Relaxed point defects in Be2SnSiAs4 (I-4)

Each is one defect in a periodic cell, named by the atoms that it adds and removes. Nearby atoms may have rearranged, and its site needn't be the most stable one. Unless it was free, the lattice is the bulk crystal's, which may come from another functional.

Ga in place of one Si atom (As64Be32GaSi15Sn16, charge -1), relaxed in r2SCAN:
128
Lattice="10.948 10.948 0 -10.948 10.948 0 0 10.948 10.9736" pbc="T T T"
Be 0.002 0.005 0
Be -5.474 5.481 0.003
Sn -2.74 8.208 0.002
Be -0.026 10.942 0.007
Be -5.468 10.956 0.001
Sn -8.211 13.674 0.005
Sn 8.206 13.672 0.005
Be 0.03 16.438 0.006
Sn 2.736 19.141 0.003
As -1.19 4.22 1.443
As -6.663 9.69 1.437
As 4.282 9.689 1.442
As 1.181 12.208 1.448
As -6.662 15.167 1.441
As -1.186 15.157 1.426
As 4.287 15.16 1.448
As -1.193 20.638 1.443
As -4.293 6.733 1.459
As 1.184 6.728 1.464
As -1.186 9.676 1.459
As -9.768 12.201 1.466
As -4.296 12.212 1.464
As 6.652 12.2 1.463
As -4.29 17.676 1.462
As 1.178 17.691 1.478
Be 0.001 2.748 2.749
Be -5.472 8.224 2.743
Be 0 8.214 2.748
Be 5.477 8.22 2.742
Si -2.745 10.945 2.741
Si 2.727 10.951 2.738
Be -5.467 13.693 2.738
Be 0.004 13.695 2.736
Be 5.469 13.696 2.738
Si -2.728 16.413 2.737
Si 2.741 16.426 2.744
Si 8.207 16.427 2.747
Be 0.004 19.175 2.747
Si 2.739 21.89 2.748
Si -8.218 16.411 2.754
Si -2.734 21.902 2.752
As -1.467 7.024 4.037
As -3.995 9.396 4.038
As 1.482 9.391 4.034
As -6.934 12.501 4.025
As -1.475 12.496 4.036
As 4.001 12.491 4.04
As -9.476 14.867 4.048
As -3.994 14.871 4.032
As 1.485 14.869 4.031
As 6.94 14.866 4.016
As -6.946 17.967 4.041
As -1.475 17.971 4.04
As 4.004 17.972 4.045
As -3.994 20.343 4.033
As 1.473 20.34 4.029
As -1.467 23.444 4.055
Be -2.735 8.215 5.481
Be 2.735 8.21 5.488
Sn -0.002 10.935 5.485
Be -8.201 13.665 5.478
Be -2.736 13.691 5.483
Be 2.74 13.69 5.484
Be 8.2 13.719 5.474
Sn -5.483 16.404 5.496
Sn -0.003 16.413 5.486
Sn 5.479 16.413 5.49
Be -2.732 19.169 5.487
Be 2.739 19.17 5.481
Sn -5.472 21.887 5.494
Sn 0.032 21.899 5.505
Sn 5.464 21.886 5.488
Sn -0.038 27.343 5.505
As -1.557 9.465 6.948
As -3.931 12.43 6.927
As 1.55 12.424 6.93
As 3.921 14.939 6.947
As -9.407 17.891 6.924
As -3.927 17.902 6.927
As 1.547 17.904 6.926
As 7.02 17.908 6.931
As -7.031 20.41 6.947
As -1.552 20.422 6.942
As -3.919 23.379 6.927
As 1.6 23.35 6.906
As -1.616 25.914 6.926
As -7.04 14.935 6.953
As -1.559 14.943 6.95
As 3.919 20.41 6.952
Be -2.739 10.958 8.225
Si -0.001 13.684 8.232
Be -2.737 16.437 8.234
Be 2.743 16.435 8.225
Be 8.208 16.434 8.209
Si -5.476 19.158 8.238
Si -0.002 19.165 8.229
Si 5.472 19.158 8.227
Be -8.207 21.901 8.233
Be -2.736 21.901 8.248
Be 2.743 21.908 8.208
Si -5.468 24.633 8.233
Ga -0.004 24.633 8.231
Si 5.465 24.63 8.237
Si 0 30.099 8.23
Be 2.739 27.385 8.252
As -1.259 12.129 9.519
As -4.212 15.234 9.53
As 1.268 15.236 9.526
As -6.724 17.607 9.519
As -1.255 17.609 9.522
As 4.22 17.604 9.522
As -9.685 20.704 9.53
As -4.214 20.707 9.524
As 1.26 20.715 9.527
As 6.737 20.708 9.529
As -1.282 23.021 9.543
As -6.729 23.079 9.521
As 4.207 23.083 9.528
As -4.2 26.175 9.532
As -1.252 28.544 9.519
As 1.29 26.234 9.55
Be 0.003 16.429 10.972
Be 5.483 16.424 10.969
Sn 2.731 19.152 10.969
Be 5.47 21.904 10.97
Sn -2.721 24.589 10.959
Sn 2.723 24.658 10.963
Sn -2.735 30.091 10.97

Ga in place of one Si atom (As64Be32GaSi15Sn16, atomic moments summing to 0.6 μB), relaxed in r2SCAN:
128
Lattice="10.948 10.948 0 -10.948 10.948 0 0 10.948 10.9736" pbc="T T T"
Be 0 5.478 0.005
Sn -2.745 8.207 0.007
Sn 2.726 8.204 0.001
Be -0.029 10.934 0.014
Be -5.474 10.952 0.008
Be 5.465 10.952 0.003
Be 10.946 10.95 0.007
Sn -8.215 13.674 0.011
Sn 8.205 13.675 0.008
Be -5.47 16.421 0.004
Be 0.02 16.435 0.015
Be 5.471 16.422 0.008
Sn -2.742 19.147 0.004
Sn 2.734 19.143 0.008
As -1.19 4.218 1.449
As -6.666 9.691 1.445
As 4.28 9.691 1.447
As -6.665 15.166 1.447
As -1.189 15.16 1.434
As -1.194 20.639 1.449
As -4.296 6.733 1.465
As 1.181 6.731 1.469
As -1.19 9.677 1.464
As -9.77 12.203 1.471
As -4.299 12.212 1.471
As 1.175 12.212 1.454
As 6.65 12.206 1.467
As 4.285 15.162 1.453
As -4.295 17.68 1.469
As 1.177 17.693 1.484
Be -5.478 8.218 2.747
Be 5.47 8.216 2.749
Si -2.747 10.942 2.749
Si 2.725 10.947 2.744
Be -5.472 13.69 2.743
Be -0.005 13.69 2.743
Be 5.461 13.686 2.744
Si -2.734 16.412 2.743
Be -0.005 8.21 2.753
Be 10.944 13.69 2.754
Si -8.219 16.411 2.759
Si 2.737 16.421 2.755
Si 8.207 16.423 2.752
Be -0.005 19.168 2.753
Si -2.737 21.899 2.756
Si 2.736 21.889 2.756
As -1.473 7.029 4.043
As -4.002 9.395 4.045
As 1.475 9.394 4.04
As -6.937 12.504 4.031
As -1.481 12.497 4.045
As 3.994 12.494 4.048
As -4 14.872 4.039
As 1.476 14.866 4.039
As 6.936 14.87 4.026
As -6.95 17.97 4.049
As -1.48 17.971 4.048
As -3.999 20.347 4.041
As 1.468 20.339 4.035
As -9.48 14.869 4.053
As 3.999 17.975 4.052
As -1.472 23.446 4.061
Sn -0.007 10.938 5.494
Be -2.741 13.688 5.49
Be 2.735 13.686 5.492
Be 8.199 13.705 5.485
Sn -5.486 16.404 5.501
Sn -0.006 16.411 5.493
Sn 5.472 16.413 5.497
Be -8.216 19.157 5.492
Be -2.737 19.164 5.492
Be 2.734 19.164 5.489
Be 8.209 19.159 5.49
Sn -5.477 21.89 5.501
Sn 0.029 21.898 5.51
Sn 5.458 21.887 5.491
Be 2.746 24.61 5.482
Sn -0.038 27.347 5.507
As -3.933 12.428 6.931
As 1.547 12.425 6.937
As -9.409 17.896 6.927
As -3.929 17.903 6.933
As 1.545 17.903 6.931
As 7.015 17.909 6.937
As -1.553 20.425 6.948
As -3.921 23.379 6.937
As 1.601 23.354 6.909
As -1.616 25.923 6.93
As -1.56 9.468 6.954
As -7.042 14.94 6.959
As -1.562 14.944 6.956
As 3.916 14.94 6.955
As -7.033 20.413 6.954
As 3.917 20.41 6.957
Be -2.744 10.955 8.232
Si -0.004 13.682 8.238
Be -2.743 16.431 8.238
Be 2.735 16.429 8.232
Be 8.198 16.43 8.218
Si -5.478 19.155 8.245
Si -0.005 19.159 8.236
Si 5.469 19.156 8.238
Be -8.213 21.897 8.238
Be 2.737 21.897 8.214
Si -5.473 24.63 8.242
Ga -0.004 24.625 8.24
Si 5.464 24.628 8.239
Si -0.003 30.099 8.237
Be -2.744 21.891 8.252
Be 2.731 27.381 8.253
As -1.263 12.13 9.526
As -4.216 15.234 9.535
As 1.262 15.235 9.534
As -6.731 17.607 9.527
As -1.262 17.607 9.528
As 4.212 17.603 9.529
As -9.689 20.706 9.538
As -4.22 20.708 9.533
As 1.254 20.717 9.532
As 6.732 20.713 9.535
As -1.29 23.026 9.548
As -6.736 23.078 9.528
As 4.201 23.086 9.531
As -4.207 26.177 9.54
As -1.261 28.549 9.527
As 1.285 26.243 9.558
Sn -2.728 24.592 10.968
Sn 2.718 24.653 10.969
